Relaxed point defects in HgSe (P3121)

Each is one defect in a periodic cell, named by the atoms that it adds and removes. Nearby atoms may have rearranged, and its site needn't be the most stable one. Unless it was free, the lattice is the bulk crystal's, which may come from another functional.

One interstitial H atom (HHg27Se27, charge +1), relaxed in r2SCAN+rVV10:
55
Lattice="6.4478 -3.7226 -9.7934 0 7.4452 -9.7934 6.4478 3.7226 9.7934" pbc="T T T"
Hg 5.065 3.756 -16.311
Se 7.502 5.51 -14.678
Hg 7.107 2.411 -13.154
H 9.048 4.613 -12.109
Se 6.583 0.031 -11.385
Se 4.405 3.727 -11.388
Se 8.501 3.537 -11.24
Hg 4.974 1.207 -9.821
Hg 2.848 4.903 -9.764
Hg 11.433 4.924 -9.769
Hg 7.156 5.238 -9.728
Se 5.354 -1.787 -8.186
Se 3.205 1.929 -8.159
Se 7.539 1.924 -8.153
Se 9.579 5.687 -8.212
Se 1.038 5.647 -8.138
Se 5.261 5.687 -8.05
Hg 7.122 -0.033 -6.552
Hg 9.266 3.738 -6.569
Hg 2.953 0.005 -6.51
Hg 0.8 3.717 -6.5
Hg 5.102 3.679 -6.523
Hg 2.905 7.419 -6.459
Hg 7.209 7.464 -6.494
Se 11.695 5.475 -4.973
Se 5.361 1.759 -4.89
Se 9.687 1.834 -4.894
Se 7.486 5.509 -4.88
Se 5.358 9.215 -4.886
Se 9.652 9.214 -4.912
Se 3.136 5.503 -4.791
Hg 9.288 -0.796 -3.487
Hg 7.156 2.64 -3.321
Hg 11.463 2.628 -3.253
Hg 4.975 -1.216 -3.232
Hg 2.841 2.537 -3.209
Hg 4.962 6.292 -3.209
Hg 9.27 6.322 -3.248
Se 2.263 -0.027 -1.597
Se 6.567 -0.044 -1.599
Se 10.831 0.016 -1.631
Se 4.433 3.659 -1.559
Se 8.691 3.726 -1.603
Se 6.529 7.44 -1.575
Hg 0.733 1.151 0.036
Hg 5.038 1.188 0.029
Hg 9.28 1.241 -0.035
Hg 7.15 4.929 0.012
Hg 2.953 4.655 0.231
Se 7.498 1.938 1.64
Se 3.216 1.88 1.667
Se 5.369 5.655 1.672
Hg 5.204 3.715 3.296
Se 7.525 5.499 4.91
Hg 7.124 2.576 6.554

One interstitial H atom (HHg27Se27, charge -1), loosely relaxed in r2SCAN+rVV10:
55
Lattice="6.4478 -3.7226 -9.7934 0 7.4452 -9.7934 6.4478 3.7226 9.7934" pbc="T T T"
Hg 5.036 3.749 -16.319
Se 7.467 5.493 -14.631
Hg 7.134 2.667 -13.125
Hg 5.074 6.191 -13.09
Se 6.538 0.011 -11.399
Se 4.389 3.713 -11.39
Se 8.72 3.695 -11.41
Hg 5.025 1.265 -9.777
Hg 9.265 1.267 -9.819
Hg 7.175 4.93 -9.77
Hg 2.881 5.017 -9.798
Se 5.308 -1.764 -8.173
Se 7.461 2.056 -8.185
Se 1.031 5.693 -8.175
Se 5.343 5.736 -8.167
Se 9.657 5.675 -8.182
Se 3.2 1.966 -8.144
Hg 7.16 0.004 -6.57
Hg 2.929 -0.016 -6.537
Hg 0.806 3.744 -6.548
Hg 9.359 3.748 -6.523
Hg 5.09 3.773 -6.526
Hg 7.21 7.484 -6.496
Hg 2.804 7.577 -6.485
Se 3.209 5.556 -4.993
Se 5.347 1.784 -4.924
Se 9.647 1.785 -4.916
Se 7.499 5.491 -4.921
Se 11.788 5.514 -4.916
Se 5.366 9.226 -4.93
Se 9.644 9.227 -4.864
Hg 2.821 2.631 -3.317
Hg 11.424 2.595 -3.277
Hg 9.25 6.321 -3.263
Hg 9.253 -1.153 -3.175
Hg 7.118 2.521 -3.245
Hg 4.939 6.279 -3.237
Se 6.825 -0.175 -1.804
Se 4.363 3.838 -1.702
Se 2.297 0.038 -1.622
Se 10.925 0.019 -1.616
Se 8.689 3.702 -1.607
Se 6.565 7.466 -1.645
Hg 5.266 1.074 -0.193
Hg 9.396 1.237 0.034
Hg 0.764 1.301 -0.01
Hg 7.137 4.875 0.013
Hg 5.046 8.69 -0.009
H 4.091 1.734 0.801
Se 5.33 5.655 1.607
Se 7.598 1.982 1.688
Se 2.76 2.255 1.913
Hg 5.048 3.731 3.264
Se 7.483 5.516 4.865
Hg 7.123 2.594 6.554
